Relaxed surfaces of Ca2AsI (R-3m)

Miller indices refer to the conventional cell with roughly a = 4.4 Å, c = 22.3 Å. A slab's termination, or an adsorbate's site, needn't be the most stable one. Unless it was free, the lattice is the bulk crystal's, which may come from another functional.

A (0001) slab with H added as an adsorbate (4 As, 8 Ca, 1 H and 4 I atoms, net moment 1 μB), relaxed in r2SCAN with the first 10 atoms held:
17
Lattice="4.3828 7.5913 0 -4.3828 7.5913 0 0 0 22.4792" pbc="T T F"
I 0 0.097 6.435
I 0 7.688 6.435
Ca -2.191 6.431 8.49
Ca 2.191 6.431 8.49
Ca 0 2.439 8.593
Ca 0 10.031 8.593
As 0 5.061 9.99
As -2.191 8.857 9.99
As 2.191 8.857 9.99
As 0 12.652 9.99
Ca -2.191 11.246 11.526
Ca -4.112 7.574 11.621
Ca -0.272 7.575 11.62
Ca -2.191 3.991 11.746
H -2.193 6.365 12.418
I 0.02 2.527 13.582
I -0.019 10.12 13.582

A (0001) slab with H added as an adsorbate (4 As, 8 Ca, 1 H and 4 I atoms, net moment 1 μB), relaxed in r2SCAN with the first 10 atoms held:
17
Lattice="4.3828 7.5913 0 -4.3828 7.5913 0 0 0 22.4792" pbc="T T F"
I 0 0.097 6.435
I 0 7.688 6.435
Ca -2.191 6.431 8.49
Ca 2.191 6.431 8.49
Ca 0 2.439 8.593
Ca 0 10.031 8.593
As 0 5.061 9.99
As -2.191 8.857 9.99
As 2.191 8.857 9.99
As 0 12.652 9.99
Ca -0.021 0.083 11.4
H 0.826 5.563 11.531
Ca 0.023 7.724 11.456
Ca 2.142 11.255 11.509
Ca -2.155 11.284 11.554
I -0.026 2.45 13.529
I 0.003 10.065 13.602

A (0001) slab with H added as an adsorbate (4 As, 8 Ca, 1 H and 4 I atoms, net moment 0.5 μB), relaxed in r2SCAN with the first 10 atoms held:
17
Lattice="4.3828 7.5913 0 -4.3828 7.5913 0 0 0 22.4792" pbc="T T F"
I 0 0.097 6.435
I 0 7.688 6.435
Ca -2.191 6.431 8.49
Ca 2.191 6.431 8.49
Ca 0 2.439 8.593
Ca 0 10.031 8.593
As 0 5.061 9.99
As -2.191 8.857 9.99
As 2.191 8.857 9.99
As 0 12.652 9.99
H 0.007 3.586 10.609
Ca 0.002 0.108 11.429
Ca -0.002 7.72 11.482
Ca -2.102 11.26 11.551
Ca 2.098 11.262 11.552
I -0.002 2.533 13.564
I -0.005 10.025 13.628

A (0001) slab (4 As, 8 Ca and 4 I atoms), relaxed in r2SCAN with the first 10 atoms held:
16
Lattice="4.3828 7.5913 0 -4.3828 7.5913 0 0 0 22.4792" pbc="T T F"
I 0 0.097 6.435
I 0 7.688 6.435
Ca -2.191 6.431 8.49
Ca 2.191 6.431 8.49
Ca 0 2.439 8.593
Ca 0 10.031 8.593
As 0 5.061 9.99
As -2.191 8.857 9.99
As 2.191 8.857 9.99
As 0 12.652 9.99
Ca -0.004 0.095 11.381
Ca 0.003 7.687 11.379
Ca -2.191 11.281 11.481
Ca 2.192 11.277 11.483
I -0.004 2.431 13.538
I 0.005 10.023 13.537
